Relaxed structures: amorphous SiO2/HfO2 with an oxide layer of 75% Ti and 25% Po

Each slab has the added oxide between SiO2 below and HfO2 above. Learned potentials melted, quenched and relaxed it. DFT then relaxed only its middle, for up to 12 steps.

A slab (Hf24O112Po2Si24Ti6), relaxed in r2SCAN:
168
Lattice="10.5 0 0 0 10.5 0 0 0 29" pbc="T T F"
O 1.002 2.716 5.301
O 2.278 7.878 5.323
O 2.104 0.169 5.364
O 9.487 4.816 5.418
O 1.642 5.239 5.43
O 3.65 2.209 5.566
O 10.461 9.365 5.626
Si 0.465 4.179 5.843
Si 2.14 1.703 5.916
Si 1.547 9.244 5.905
O 4.192 6.049 6.008
Si 2.596 6.413 6.028
O 9.032 7.354 6.009
O 7.857 9.764 5.972
O 6.905 5.936 6.066
O 5.622 3.816 6.165
O 6.033 1.217 6.338
Si 8.516 5.862 6.279
Si 9.152 8.893 6.437
Si 4.952 2.414 6.514
Si 5.515 5.344 6.681
Si 6.982 0.121 7.04
O 0.287 3.91 7.433
O 1.738 9.137 7.508
O 2.01 1.713 7.552
O 2.138 6.531 7.583
O 8.753 5.523 7.843
O 6.092 9.52 7.87
O 8.085 0.843 8.024
O 4.447 2.524 8.064
O 9.304 9.105 8.073
O 5.449 5.414 8.317
O 3.814 0.083 8.432
Si 2.284 7.912 8.405
Si 9.769 4.477 8.534
Si 3.244 1.565 8.594
O 3.886 8.082 8.654
Si 4.805 9.402 8.841
Si 8.788 10.282 9.094
O 9.061 3.314 9.402
O 0.067 5.42 9.607
Si 5.669 5.377 9.917
O 1.696 7.827 9.874
O 2.694 2.049 9.997
O 9.895 0.472 10.057
O 7.717 9.655 10.131
O 6.86 4.342 10.207
O 8.634 7.106 10.275
O 5.961 6.88 10.452
O 5.065 9.5 10.457
Si 8.222 3.7 10.742
O 4.445 4.808 10.84
Si 9.733 6.055 10.836
Si 1.407 8.025 11.417
Po 7.286 8.095 11.387
Si 10.409 0.324 11.606
Si 2.471 1.82 11.576
O 9.03 4.822 11.597
O 0.802 9.483 11.632
O 5.787 1.14 11.684
O 7.978 2.453 11.708
O 0.211 6.947 11.742
Si 4.777 10.399 11.782
O 3.252 0.423 11.881
O 0.906 1.581 11.908
O 3.151 3.075 12.312
Si 4.364 4.144 12.322
Si 6.681 2.11 12.629
O 2.296 7.666 12.697
O 9.311 0.067 12.771
O 5.761 3.442 12.815
O 8.476 7.177 13.141
O 5.028 9.577 13.134
O 4.167 5.253 13.508
O 7.147 1.449 14.015
O 0.409 5.517 13.96
Po 0.588 7.423 14.074
Ti 8.407 0.106 14.432
O 1.777 3.527 14.639
Ti 3.961 10.153 14.612
O 3.125 1.22 14.704
O 7.49 9.047 14.701
Ti 7.883 7.27 14.811
O 6.604 5.926 14.979
O 2.63 8.894 15.038
Ti 4.937 5.34 15.136
Ti 0.682 4.618 15.675
O 9.482 0.121 15.804
Ti 2.796 2.677 15.809
O 9.38 6.984 15.843
O 1.623 6.724 15.885
O 4.391 3.743 15.984
O 9.691 3.762 15.987
O 4.251 6.86 15.979
Si 2.873 7.735 16.115
O 4.894 10.173 16.061
O 1.631 3.587 17.046
O 3.384 1.765 17.606
O 3.096 8.324 17.596
O 8.483 8.769 17.729
O 8.621 1.698 17.779
O 0.569 8.8 17.792
O 0.645 1.455 17.852
O 5.868 1.797 17.927
Hf 10.025 3.196 17.908
O 5.878 5.245 17.876
O 0.192 5.318 17.869
Hf 9.857 7.189 17.905
Hf 9.704 10.453 17.941
Hf 4.737 0.091 18.036
O 3.36 5.271 18.01
O 5.67 8.676 18.058
Hf 4.565 3.516 18.202
Hf 4.564 6.905 18.358
O 8.418 3.678 19.191
O 8.352 6.798 19.207
Hf 2.003 1.637 19.324
Hf 7.308 1.754 19.332
Hf 1.843 5.168 19.32
Hf 7.222 8.737 19.332
O 3.164 10.378 19.322
Hf 7.174 5.197 19.433
Hf 1.894 8.709 19.38
O 3.137 3.381 19.62
O 8.385 10.468 19.558
O 0.581 7.009 19.74
O 5.91 0.015 19.784
O 0.624 3.409 19.753
O 5.885 3.483 19.841
O 3.122 7.022 19.753
O 0.639 10.411 19.846
O 5.9 6.932 19.897
O 1.776 1.711 21.486
O 7.023 1.707 21.474
O 1.78 5.208 21.493
O 7.026 5.213 21.477
O 1.776 8.703 21.486
O 7.025 8.705 21.481
O 4.497 1.699 21.674
O 9.752 1.709 21.676
O 4.502 5.202 21.683
O 9.753 5.206 21.68
O 4.5 8.7 21.68
O 9.751 8.707 21.674
Hf 0.37 3.457 21.974
Hf 5.613 3.451 21.958
Hf 0.371 6.957 21.971
Hf 5.619 6.952 21.968
Hf 0.368 10.456 21.965
Hf 5.614 10.452 21.963
Hf 3.032 1.698 23.071
Hf 8.279 1.706 23.06
Hf 3.035 5.199 23.076
Hf 8.28 5.206 23.063
Hf 3.032 8.698 23.071
Hf 8.283 8.706 23.063
O 1.74 3.451 23.449
O 6.988 3.458 23.425
O 1.74 6.958 23.448
O 6.99 6.957 23.442
O 1.741 10.455 23.437
O 6.988 10.462 23.432
O 4.184 3.446 23.493
O 9.428 3.455 23.495
O 4.184 6.948 23.498
O 9.43 6.958 23.489
O 4.183 10.448 23.496
O 9.429 10.456 23.488

A slab (Hf24O112Po2Si24Ti6), relaxed in r2SCAN:
168
Lattice="10.5 0 0 0 10.5 0 0 0 29" pbc="T T F"
O 3.56 4.599 5.13
O 1.228 3.155 5.333
O 6.222 5.467 5.384
O 5.62 2.829 5.457
O 1.014 5.761 5.483
O 0.452 0.403 5.728
O 6.392 0.08 5.841
Si 5.069 4.354 5.777
Si 2.032 4.522 5.782
O 8.871 6.285 5.798
O 6.923 8.059 5.906
O 0.21 8.219 5.988
Si 7.275 6.494 6.139
Si 0.953 1.858 6.294
Si 10.4 6.647 6.284
Si 6.131 1.59 6.408
Si 7.186 9.444 6.72
Si 10.399 9.663 6.66
O 8.786 9.761 6.831
O 2.431 1.623 6.904
O 7.603 1.926 6.968
O 10.278 2.245 7.348
O 4.848 4.446 7.383
O 2.263 4.556 7.394
O 5.017 1.381 7.562
O 8.531 4.134 7.723
O 7.056 6.276 7.731
Si 8.781 2.547 7.855
O 0.083 6.417 7.894
Si 3.51 1.493 8.096
O 0.661 9.747 8.106
O 6.623 9.384 8.255
Si 3.548 4.322 8.353
Si 7.683 5.137 8.662
O 3.064 0.186 8.905
O 3.448 2.837 9
O 2.463 8.111 9.224
Si 1.862 9.636 9.189
O 3.546 5.567 9.331
O 8.916 2.171 9.414
O 6.444 4.539 9.543
Si 10.245 6.289 9.481
O 8.741 5.768 9.702
Si 7.188 9.892 9.727
O 8.803 9.749 9.883
O 6.819 0.954 10.037
Si 3.357 7.002 10
O 10.336 7.699 10.233
O 0.761 5.299 10.284
O 4.808 7.607 10.259
O 0.987 9.989 10.523
Si 7.971 1.907 10.687
Si 10.067 9.197 10.733
O 6.601 9.14 11.033
Si 6.28 4.263 11.157
O 7.572 3.303 11.367
O 2.751 6.561 11.454
Si 5.142 8.611 11.475
Si 1.649 5.333 11.64
O 5.011 3.431 11.686
O 3.969 9.703 11.66
O 8.664 1.241 12
O 6.465 5.623 12.013
O 2.226 3.914 12.101
O 9.814 9.213 12.345
O 5.212 7.916 12.939
O 1.84 8.456 12.883
O 1.006 5.936 13.029
Hf 3.799 3.215 13.284
O 9.92 3.297 13.281
Ti 3.118 10.123 13.28
O 3.865 1.19 13.439
Si 8.804 2.149 13.368
O 4.189 5.387 13.358
Si 0.532 9.218 13.43
O 1.242 0.211 13.622
Ti 5.844 6.216 13.638
Hf 2.955 6.953 13.897
O 7.358 2.554 14.008
Hf 0.696 4.421 14.396
O 9.344 1.028 14.452
O 1.99 2.839 14.535
O 7.546 7.773 14.474
Po 7.388 9.837 14.583
O 6.944 5.163 14.671
O 3.356 8.938 14.727
O 10.498 8.522 14.777
O 5.06 3.334 14.931
Ti 0.602 1.555 15.052
Si 6.639 3.601 15.066
O 9.78 5.67 15.301
O 4.583 6.862 15.251
O 2.201 5.66 15.359
Hf 9.113 7.504 15.709
O 5.838 9.838 15.78
O 10.386 3.222 15.951
O 0.804 0.392 16.289
O 8.352 9.515 16.344
Hf 4.452 8.522 16.45
O 7.419 3.503 16.498
Hf 9.107 4.476 16.886
Po 3.484 5.439 17.154
O 3.631 10.071 17.417
O 8.943 6.653 17.534
O 2.737 7.327 17.494
O 5.28 7.111 17.797
O 9.177 1.375 18.02
O 2.099 1.84 18.082
Hf 7.59 0.076 18.232
O 5.835 1.3 18.206
Hf 0.62 0.55 18.289
O 2.083 4.711 18.393
O 9.771 4.163 18.671
O 6.087 9.321 18.815
Ti 4.485 10.48 18.883
O 8.929 9.287 18.97
O 1.242 9.354 19.006
O 4.38 3.706 19.093
Hf 2.498 3.018 19.501
O 7.207 3.669 19.507
Hf 9.088 7.435 19.459
Hf 2.227 7.761 19.52
Hf 8.993 2.642 19.628
Ti 5.772 2.653 19.589
Ti 5.46 7.601 19.577
O 3.93 8.963 19.844
O 7.504 1.155 20.048
O 3.92 1.387 20.049
O 0.378 1.674 20.032
O 3.948 6.52 20.019
O 0.436 6.786 19.997
O 7.254 6.839 19.992
O 2.148 2.574 21.67
O 5.651 2.578 21.667
O 9.142 2.58 21.671
O 2.164 7.823 21.663
O 5.658 7.827 21.663
O 9.15 7.828 21.67
O 2.153 0.048 21.859
O 5.657 0.051 21.858
O 9.155 0.05 21.861
O 2.157 5.296 21.863
O 5.657 5.298 21.865
O 9.157 5.302 21.873
Hf 3.905 1.165 22.148
Hf 3.908 6.414 22.149
Hf 0.404 1.164 22.152
Hf 7.405 1.17 22.15
Hf 0.409 6.412 22.153
Hf 7.405 6.417 22.155
Hf 2.159 9.076 23.248
Hf 5.658 9.079 23.247
Hf 2.154 3.828 23.255
Hf 5.653 3.828 23.255
Hf 9.152 3.829 23.26
Hf 9.156 9.081 23.253
O 0.399 2.532 23.626
O 3.904 2.534 23.622
O 7.398 2.536 23.628
O 0.414 7.782 23.619
O 3.912 7.785 23.621
O 7.402 7.787 23.627
O 0.408 4.974 23.685
O 3.903 4.978 23.681
O 7.403 4.979 23.685
O 0.406 10.223 23.678
O 3.906 10.227 23.673
O 7.408 10.23 23.675

A slab (Hf24O112Po2Si24Ti6), relaxed in r2SCAN:
168
Lattice="10.5 0 0 0 10.5 0 0 0 29" pbc="T T F"
O 8.038 7.598 5.237
O 1.297 8.131 5.322
O 9.515 9.741 5.259
O 1.614 5.299 5.439
O 1.598 0.231 5.486
O 8.597 4.931 5.622
O 2.584 2.646 5.736
O 6.602 9.758 5.715
Si 0.568 9.525 5.819
Si 8.099 9.102 5.866
O 4.185 0.449 6.197
O 0.085 3.268 6.234
Si 1.607 3.85 6.244
Si 8.619 6.443 6.2
Si 1.216 6.733 6.163
Si 2.69 1.112 6.319
O 10.165 6.702 6.602
Si 9.147 3.828 6.698
O 7.977 2.748 6.864
Si 5.559 10.349 6.855
O 0.426 9.484 7.446
O 2.138 6.81 7.498
O 8.351 9.051 7.478
O 6.371 1.012 7.602
O 7.773 6.522 7.573
O 2.039 4.202 7.762
O 2.243 1.185 7.888
O 9.152 0.88 8.064
Si 7.746 1.691 8.059
O 5.19 9.317 8.087
O 9.245 4.48 8.206
Si 9.56 9.828 8.234
Si 2.451 5.575 8.51
O 4.479 2.906 8.699
O 6.657 4.666 8.833
Si 8.066 5.465 8.754
O 4.051 5.562 8.756
Si 3.322 1.778 9.058
Si 5.056 4.36 9.331
O 7.613 2.178 9.611
Si 5.134 9.83 9.643
O 3.959 0.432 9.696
O 1.61 5.886 9.842
O 9.62 9.341 9.758
O 8.507 6.218 10.092
O 6.42 0.052 10.325
O 0.319 1.054 10.268
O 2.515 2.449 10.277
O 4.901 8.556 10.625
O 0.436 3.779 10.818
Si 7.343 1.235 10.913
Si 1.066 2.305 10.942
O 4.81 4.266 10.947
Si 9.983 10.345 10.97
Si 1.126 5.2 11.21
O 8.646 0.527 11.564
Si 8.846 5.773 11.594
O 8.422 4.216 11.777
O 10.409 6.037 11.9
O 6.802 2.186 12.13
O 0.282 9.507 12.076
O 2.396 5.108 12.201
Si 4.878 8.438 12.236
O 1.084 1.94 12.502
O 7.922 6.613 12.632
Ti 3.98 4.368 12.711
O 5.277 6.919 12.748
O 3.36 8.737 12.702
Si 7.444 3.489 12.842
O 5.934 9.402 12.996
O 6.208 4.563 13.138
Ti 1.638 9.128 13.226
Si 6.562 6.163 13.412
O 3.278 3.012 13.687
O 8.238 3.417 14.246
O 1.419 7.713 14.248
Ti 1.323 1.875 14.265
O 1.831 0.059 14.362
O 4.035 5.176 14.457
Si 5.952 10.041 14.514
O 7.135 0.629 14.63
O 4.449 0.13 14.721
O 0.981 3.753 14.823
O 10.107 1.629 14.983
O 6.93 6.336 14.957
O 9.125 8.98 15.144
Ti 9.701 3.692 15.365
Po 3.252 7.37 15.353
Ti 2.939 3.993 15.47
O 6.176 8.89 15.641
Hf 8.726 0.268 15.749
O 2.466 1.995 15.891
O 9.721 5.549 15.852
Hf 8.543 7.257 15.86
Ti 3.213 0.237 16.044
O 2.21 5.755 16.021
O 2.442 9.001 16.326
O 4.165 3.901 16.917
O 9.639 3.21 17.108
O 4.571 0.048 17.32
Po 5.751 5.26 17.279
O 4.449 7.397 17.283
O 10.066 0.271 17.436
O 9.898 7.543 17.421
O 7.531 10.475 17.422
O 7.336 7.298 17.511
O 7.104 3.847 17.604
Hf 0.668 5.662 17.564
O 1.695 3.831 17.672
Hf 5.997 9.044 17.742
O 2.047 0.373 17.819
Hf 0.76 2.014 17.978
O 1.77 7.264 17.989
Hf 0.843 9.092 18.062
O 4.658 5.428 19.033
O 9.791 5.393 18.965
Hf 3.324 3.735 19.116
Hf 8.411 3.689 19.126
Hf 8.616 0.304 19.169
Hf 3.608 0.362 19.21
O 4.474 2.116 19.2
Hf 3.412 7.246 19.178
Hf 8.626 7.235 19.194
O 9.849 2.04 19.345
O 4.657 9 19.318
O 9.871 9.067 19.436
O 7.31 8.986 19.53
O 7.397 1.953 19.649
O 1.998 2.095 19.62
O 2.188 5.505 19.648
O 2.138 9.052 19.631
O 7.411 5.567 19.657
O 3.251 0.272 21.274
O 8.502 0.271 21.279
O 3.249 3.772 21.276
O 8.501 3.771 21.28
O 3.252 7.272 21.273
O 8.503 7.27 21.279
O 0.723 0.271 21.467
O 5.974 0.272 21.471
O 0.722 3.772 21.471
O 5.971 3.769 21.47
O 0.723 7.272 21.47
O 5.976 7.27 21.47
Hf 1.837 2.023 21.758
Hf 7.089 2.022 21.763
Hf 1.837 5.523 21.757
Hf 7.088 5.52 21.761
Hf 1.839 9.022 21.756
Hf 7.09 9.021 21.76
Hf 4.502 0.27 22.86
Hf 9.754 0.27 22.862
Hf 4.5 3.769 22.861
Hf 9.752 3.771 22.865
Hf 4.502 7.27 22.858
Hf 9.752 7.271 22.863
O 3.206 2.023 23.233
O 8.458 2.023 23.238
O 3.205 5.526 23.232
O 8.456 5.523 23.237
O 3.207 9.024 23.23
O 8.457 9.024 23.236
O 0.4 2.02 23.284
O 5.648 2.02 23.288
O 0.399 5.522 23.285
O 5.646 5.519 23.283
O 0.4 9.021 23.283
O 5.648 9.02 23.283

A slab (Hf24O112Po2Si24Ti6), relaxed in r2SCAN:
168
Lattice="10.5 0 0 0 10.5 0 0 0 29" pbc="T T F"
O 3.55 8.438 5.199
O 6.117 7.909 5.261
O 8.722 7.001 5.432
O 0.806 8.001 5.393
O 2.307 5.9 5.64
Si 2.321 7.546 5.821
O 5.354 0.035 5.858
O 6.654 5.325 5.901
Si 4.986 8.916 5.886
Si 7.18 6.887 5.991
O 6.625 2.439 6.263
Si 10.06 7.42 6.298
O 7.717 10.283 6.727
Si 6.469 0.862 6.783
O 0.992 3.598 6.834
Si 6.401 3.985 6.844
Si 1.484 5.181 6.889
O 0.138 6.085 7.058
O 9.618 8.591 7.349
O 4.889 4.062 7.413
O 2.421 7.739 7.436
O 7.299 7.582 7.477
O 4.834 8.659 7.492
Si 8.091 9.01 7.714
O 7.447 4.266 8.043
O 2.571 5.163 8.114
Si 1.266 2.675 8.169
O 0.709 1.144 8.281
Si 3.432 8.661 8.286
O 2.777 10.134 8.279
O 6.251 1.048 8.408
O 2.889 2.609 8.36
Si 3.678 4.028 8.48
Si 1.428 10.451 9.074
O 7.735 9.616 9.22
O 0.597 3.483 9.368
O 0.565 9.085 9.45
Si 7.707 4.67 9.602
O 3.576 8.047 9.726
Si 6.722 0.298 9.816
O 4.051 4.113 9.998
O 8.059 6.23 9.956
O 6.523 4.098 10.511
O 9.15 4.292 10.6
O 1.677 0.244 10.671
O 5.471 10.168 10.658
O 5.252 6.284 10.821
O 7.336 1.379 10.902
Si 0.141 3.411 10.897
O 0.072 6.514 11.009
Si 3.983 7.243 11.034
Si 5.1 4.682 11.055
Si 0.743 9.416 11.055
Si 9.091 5.942 11.217
O 10.1 1.971 11.302
O 2.758 6.245 11.431
O 9.874 9.894 11.753
O 1.165 4.017 11.921
Si 1.323 6.736 12.049
O 1.444 8.361 12.034
O 4.277 8.334 12.153
Si 4.853 9.882 12.159
O 3.587 0.346 12.474
Si 10.033 0.85 12.463
Si 7.375 1.926 12.488
O 4.501 4.306 12.486
O 8.604 6.011 12.702
O 7.686 3.491 12.805
O 8.613 1.096 13.192
O 5.931 1.715 13.192
Ti 2.738 4.379 13.233
O 0.921 0.767 13.31
O 5.964 9.625 13.306
O 1.303 6.028 13.469
Si 2.541 0.964 13.578
O 2.764 2.578 13.671
O 6.233 6.343 13.846
Ti 7.425 4.963 13.937
Ti 5.673 8.055 14.3
O 3.335 5.028 14.78
O 3.875 7.886 14.877
O 3.011 0.266 14.96
Po 5.292 2.286 15.091
O 8.791 4.875 15.246
O 6.429 3.947 15.262
Po 10.341 6.29 15.495
O 9.05 7.863 15.53
O 0.991 8.935 15.541
O 9.625 1.254 15.638
O 6.421 8.309 15.824
O 6.552 1.036 15.934
O 0.535 4 15.946
Ti 2.692 9.152 15.989
Ti 3.811 6.32 16.12
Hf 9.568 9.731 16.082
Ti 9.524 2.964 16.168
O 5.356 6.108 17.067
O 3.18 7.738 17.191
O 2.799 5.409 17.418
O 8.085 3.076 17.484
O 10.498 6.063 17.532
O 8.042 9.686 17.569
O 2.722 10.183 17.593
O 5.399 2.745 17.65
O 0.049 9.959 17.724
O 10.474 2.553 17.803
O 2.495 2.64 17.886
O 7.749 6.224 17.862
Hf 6.549 7.962 17.866
O 5.41 9.708 17.867
Hf 6.413 0.904 18.002
Hf 1.198 4.32 18.006
Hf 6.523 4.528 17.964
Hf 1.282 0.989 18.313
Hf 3.59 6.352 19.203
Hf 3.949 2.825 19.276
O 4.959 4.65 19.275
Hf 9.211 6.323 19.291
O 5.054 7.734 19.257
Hf 3.861 9.613 19.253
O 4.936 1.03 19.442
Hf 9.075 2.736 19.359
Hf 9.228 9.648 19.351
O 10.219 4.48 19.466
O 10.223 7.968 19.507
O 7.7 1.07 19.591
O 10.265 0.988 19.716
O 7.616 4.334 19.709
O 2.412 4.522 19.744
O 7.693 8.104 19.666
O 2.493 0.881 19.834
O 2.561 8.019 19.784
O 3.588 2.747 21.401
O 8.837 2.745 21.399
O 3.588 6.236 21.399
O 8.837 6.242 21.398
O 3.591 9.737 21.395
O 8.843 9.739 21.398
O 1.058 2.74 21.59
O 6.308 2.742 21.593
O 1.059 6.239 21.59
O 6.309 6.239 21.595
O 1.063 9.74 21.597
O 6.314 9.738 21.587
Hf 2.175 0.991 21.88
Hf 7.426 0.992 21.875
Hf 2.178 4.491 21.881
Hf 7.427 4.491 21.881
Hf 2.178 7.989 21.877
Hf 7.429 7.989 21.881
Hf 4.84 2.74 22.986
Hf 10.089 2.74 22.984
Hf 4.84 6.238 22.987
Hf 10.091 6.239 22.984
Hf 4.843 9.737 22.979
Hf 10.09 9.739 22.986
O 3.547 7.99 23.349
O 0.734 0.991 23.408
O 3.543 0.992 23.35
O 5.985 0.987 23.4
O 8.791 0.994 23.352
O 0.738 4.487 23.407
O 3.544 4.497 23.36
O 5.988 4.487 23.411
O 8.795 4.497 23.357
O 0.74 7.987 23.407
O 5.99 7.991 23.407
O 8.797 7.992 23.356

A slab (Hf24O112Po2Si24Ti6), relaxed in r2SCAN:
168
Lattice="10.5 0 0 0 10.5 0 0 0 29" pbc="T T F"
O 10.174 3.996 5.144
O 0.719 6.55 5.212
O 10.313 9.225 5.305
O 7.575 3.194 5.446
O 9.475 1.37 5.536
O 2.319 4.42 5.523
O 6.128 1.006 5.622
O 4.923 3.544 5.797
Si 0.816 5 5.777
Si 9.132 2.937 5.853
Si 0.765 8.012 5.916
O 2.261 8.677 5.976
Si 6.217 2.586 6.123
O 4.152 6.164 6.065
Si 10.264 0.127 6.189
O 5.412 8.695 6.199
Si 3.755 4.588 6.296
O 3.888 0.28 6.376
O 1.303 0.606 6.405
Si 5.433 10.312 6.517
Si 2.505 10.096 6.778
Si 4.936 7.294 6.942
O 0.504 5.069 7.375
O 6.242 6.45 7.389
O 9.269 3.171 7.457
O 0.287 7.834 7.46
O 6.409 2.52 7.749
O 9.679 10.195 7.652
O 8.171 8.088 7.81
O 3.454 4.271 7.859
O 6.099 10.469 7.999
Si 9.75 4.507 8.242
O 4.032 7.667 8.246
Si 9.619 8.668 8.21
O 8.523 5.543 8.368
Si 7.463 6.754 8.382
O 2.544 9.824 8.37
Si 6.594 1.3 8.81
Si 3.317 8.717 9.255
O 8.122 1.157 9.391
Si 3.205 4.129 9.431
O 10.228 4.159 9.726
O 2.111 2.91 9.771
O 6.834 7.044 9.833
O 9.804 8.442 9.785
O 5.685 1.538 10.118
O 4.673 4.097 10.157
O 2.499 5.403 10.165
O 2.211 8.08 10.242
O 4.436 9.409 10.199
Si 0.695 3.198 10.596
Si 8.783 1.155 10.886
O 10.249 1.896 10.934
Si 6.821 7.051 11.448
Si 9.476 8.65 11.354
O 8.915 10.156 11.491
Si 6.02 1.607 11.711
Si 5.087 4.419 11.716
Si 2.281 5.239 11.785
O 8.356 7.546 11.846
Si 1.925 8.136 11.839
Si 4.686 9.332 11.802
O 7.638 1.758 11.868
O 1.177 4.035 11.921
O 6.275 5.548 11.86
O 5.759 8.135 12.041
O 0.423 8.711 12.117
O 5.286 0.266 12.322
O 5.454 2.973 12.359
O 1.836 6.635 12.416
O 3.189 9.009 12.447
O 3.715 4.879 12.452
O 0.719 2.367 14.292
Po 2.521 1.092 14.384
O 9.95 5.403 14.457
O 9.009 8.6 14.65
Po 9.587 0.031 14.811
O 7.858 1.149 15.075
Ti 0.227 3.894 15.199
O 3.775 10.033 15.237
Ti 9.101 6.827 15.308
O 7.398 6.266 15.513
O 1.622 7.924 15.476
O 1.298 0.083 15.638
O 3.396 2.308 15.596
O 1.796 4.655 15.921
O 4.676 4.67 16.107
Ti 2.653 9.188 16.333
Ti 6.353 5.049 16.462
O 9.767 3.392 16.59
O 7.154 3.457 16.601
O 9.427 0.319 16.782
Ti 7.9 1.839 16.81
Hf 1.686 6.443 16.808
O 10.041 6.946 16.815
O 3.396 7.559 17.141
Hf 3.272 3.541 17.169
O 6.599 1.16 17.927
O 1.511 2.924 18.11
O 6.122 5.748 18.144
O 3.03 9.805 18.149
O 3.197 5.369 18.302
O 0.609 8.774 18.395
O 3.885 2.091 18.467
O 0.695 5.625 18.463
O 5.591 8.873 18.538
O 8.952 1.963 18.573
O 8.783 5.466 18.641
O 8.584 8.736 18.58
Hf 10.034 3.802 18.723
Hf 4.676 7.053 18.705
Hf 9.803 10.389 18.734
Hf 4.798 0.28 18.767
Ti 9.877 7.172 18.988
O 0.926 0.417 19.839
O 6.258 3.583 19.837
Hf 2.277 2.149 19.914
Hf 2.004 9.106 19.901
Hf 7.353 1.974 19.988
Hf 7.257 5.314 19.973
Hf 7.148 8.853 20.025
Hf 2.027 5.398 20.054
O 3.36 7.319 20.245
O 6.125 0.258 20.281
O 0.817 3.733 20.302
O 6.105 7.07 20.261
O 0.796 7.256 20.271
O 8.659 0.109 20.405
O 3.441 0.246 20.417
O 8.704 3.674 20.444
O 3.34 3.799 20.5
O 8.652 7.202 20.472
O 2.266 1.985 22.091
O 7.516 1.987 22.096
O 2.257 5.471 22.094
O 7.507 5.471 22.096
O 2.264 8.975 22.093
O 7.516 8.974 22.094
O 4.791 1.98 22.288
O 10.04 1.976 22.286
O 4.783 5.479 22.295
O 10.034 5.473 22.29
O 4.786 8.976 22.29
O 10.04 8.971 22.282
Hf 3.675 0.229 22.578
Hf 8.927 0.223 22.576
Hf 3.67 3.727 22.581
Hf 8.917 3.723 22.582
Hf 3.67 7.226 22.581
Hf 8.922 7.222 22.578
Hf 1.007 1.976 23.674
Hf 6.258 1.979 23.678
Hf 1.002 5.471 23.678
Hf 6.254 5.476 23.681
Hf 1.006 8.972 23.674
Hf 6.256 8.976 23.676
O 2.298 0.228 24.042
O 7.55 0.228 24.043
O 2.294 7.224 24.049
O 7.546 7.224 24.047
O 5.11 0.227 24.104
O 10.359 0.221 24.101
O 2.294 3.725 24.052
O 5.103 3.727 24.11
O 7.544 3.727 24.057
O 10.352 3.723 24.108
O 5.105 7.231 24.111
O 10.355 7.224 24.106
